Relaxed structures: Fm-3m Co(100) on P4/mmm MnAl(001)

5 cells of Co(100) on 4 of MnAl(001), with [031] along [100]; the film is strained by +0.8% and +0.8% in the plane and −0.9% along its normal. The learned potential PET-MAD placed the film on the substrate, for up to three pairs of terminations. DFT then relaxed up to 6 Å on each side of the interface, with the rest of the substrate held and the rest of the film rigid, and the same atoms of each slab alone.

The interface (Al16Co35Mn16), relaxed in r2SCAN+rVV10:
67
Lattice="5.5807 0 0 0 5.5807 0 0 0 38.4" pbc="T T F"
Al 1.395 1.395 6.882
Al 4.186 1.395 6.882
Al 1.395 4.186 6.882
Al 4.186 4.186 6.882
Mn 0 0 8.642
Mn 2.79 0 8.642
Mn 0 2.79 8.642
Mn 2.79 2.79 8.642
Al 1.395 1.395 10.402
Al 4.186 1.395 10.402
Al 1.395 4.186 10.402
Al 4.186 4.186 10.402
Mn 0 0 12.162
Mn 2.79 0 12.162
Mn 0 2.79 12.162
Mn 2.79 2.79 12.162
Al 1.395 1.395 13.922
Al 4.186 1.395 13.922
Al 1.395 4.186 13.922
Al 4.186 4.186 13.922
Mn 2.805 0.005 15.679
Mn 2.782 2.808 15.678
Mn 5.566 2.785 15.679
Mn 0.009 5.563 15.678
Al 4.186 1.395 17.385
Al 1.395 4.185 17.39
Al 1.395 1.395 17.5
Al 4.186 4.186 17.542
Mn 3.105 0.379 19.51
Mn 5.266 2.412 19.509
Mn 2.414 3.1 19.514
Mn 0.377 5.272 19.514
Co 1.395 1.395 21.359
Co 4.692 0.304 21.477
Co 3.679 2.485 21.477
Co 0.303 3.676 21.472
Co 2.487 4.694 21.472
Co 3.044 0.821 23.18
Co 5.327 1.968 23.18
Co 1.969 3.045 23.178
Co 4.185 4.185 23.184
Co 0.821 5.325 23.178
Co 4.74 0.283 24.891
Co 1.395 1.395 24.903
Co 3.63 2.506 24.891
Co 0.283 3.631 24.891
Co 2.507 4.739 24.891
Co 3.069 0.836 26.63
Co 5.301 1.952 26.63
Co 1.953 3.069 26.63
Co 4.185 4.185 26.63
Co 0.837 5.301 26.63
Co 4.743 0.278 28.366
Co 1.395 1.395 28.366
Co 3.627 2.511 28.366
Co 0.279 3.627 28.366
Co 2.511 4.743 28.366
Co 3.069 0.836 30.102
Co 5.301 1.952 30.102
Co 1.953 3.069 30.102
Co 4.185 4.185 30.102
Co 0.837 5.301 30.102
Co 4.743 0.278 31.838
Co 1.395 1.395 31.838
Co 3.627 2.511 31.838
Co 0.279 3.627 31.838
Co 2.511 4.743 31.838

The strained slab of Fm-3m Co(100) alone (Co35), relaxed in r2SCAN+rVV10:
35
Lattice="5.5807 0 0 0 5.5807 0 0 0 24" pbc="T T F"
Co 4.745 0.274 6.847
Co 1.397 1.39 6.847
Co 3.629 2.506 6.847
Co 0.281 3.622 6.847
Co 2.513 4.738 6.847
Co 3.071 0.832 8.53
Co 5.303 1.948 8.53
Co 1.955 3.064 8.53
Co 4.187 4.18 8.53
Co 0.839 5.296 8.53
Co 4.745 0.274 10.271
Co 1.397 1.39 10.271
Co 3.629 2.506 10.271
Co 0.281 3.622 10.271
Co 2.513 4.738 10.271
Co 3.071 0.832 12
Co 5.303 1.948 12
Co 1.955 3.064 12
Co 4.187 4.18 12
Co 0.839 5.296 12
Co 4.745 0.274 13.736
Co 1.397 1.39 13.736
Co 3.629 2.506 13.736
Co 0.281 3.622 13.736
Co 2.513 4.738 13.736
Co 3.071 0.832 15.472
Co 5.303 1.948 15.472
Co 1.955 3.064 15.472
Co 4.187 4.18 15.472
Co 0.839 5.296 15.472
Co 4.745 0.274 17.208
Co 1.397 1.39 17.208
Co 3.629 2.506 17.208
Co 0.281 3.622 17.208
Co 2.513 4.738 17.208

The interface (Al16Co35Mn16), relaxed in r2SCAN+rVV10:
67
Lattice="5.5807 0 0 0 5.5807 0 0 0 38.4" pbc="T T F"
Mn 0 0 6.802
Mn 2.79 0 6.802
Mn 0 2.79 6.802
Mn 2.79 2.79 6.802
Al 1.395 1.395 8.562
Al 4.186 1.395 8.562
Al 1.395 4.186 8.562
Al 4.186 4.186 8.562
Mn 0 0 10.322
Mn 2.79 0 10.322
Mn 0 2.79 10.322
Mn 2.79 2.79 10.322
Al 1.395 1.395 12.082
Al 4.186 1.395 12.082
Al 1.395 4.186 12.082
Al 4.186 4.186 12.082
Mn 0 0 13.842
Mn 2.79 0 13.842
Mn 0 2.79 13.842
Mn 2.79 2.79 13.842
Al 1.396 1.39 15.604
Al 4.18 1.394 15.604
Al 1.4 4.186 15.605
Al 4.184 4.19 15.605
Mn 2.791 2.792 17.342
Mn 0.002 5.579 17.342
Mn 2.789 0.004 17.447
Mn 5.578 2.786 17.407
Al 1.188 1.169 19.246
Al 3.95 1.599 19.25
Al 1.614 3.99 19.237
Al 4.381 4.412 19.24
Co 2.789 5.577 21.068
Co 5.1 1.104 21.264
Co 1.693 2.316 21.261
Co 3.889 3.272 21.261
Co 0.474 4.488 21.259
Co 1.15 0.572 22.95
Co 2.222 3.948 22.949
Co 3.357 1.644 22.952
Co 0.001 2.798 22.961
Co 4.428 5.018 22.952
Co 2.789 0.004 24.674
Co 5.027 1.117 24.656
Co 1.678 2.242 24.657
Co 3.901 3.349 24.657
Co 0.553 4.475 24.657
Co 1.115 0.563 26.395
Co 3.348 1.679 26.395
Co 5.58 2.796 26.395
Co 2.231 3.912 26.395
Co 4.464 5.028 26.395
Co 2.789 0.005 28.131
Co 5.022 1.121 28.131
Co 1.673 2.237 28.131
Co 3.906 3.354 28.131
Co 0.557 4.47 28.131
Co 1.115 0.563 29.867
Co 3.348 1.679 29.867
Co 5.58 2.796 29.867
Co 2.231 3.912 29.867
Co 4.464 5.028 29.867
Co 2.789 0.005 31.603
Co 5.022 1.121 31.603
Co 1.673 2.237 31.603
Co 3.906 3.354 31.603
Co 0.557 4.47 31.603
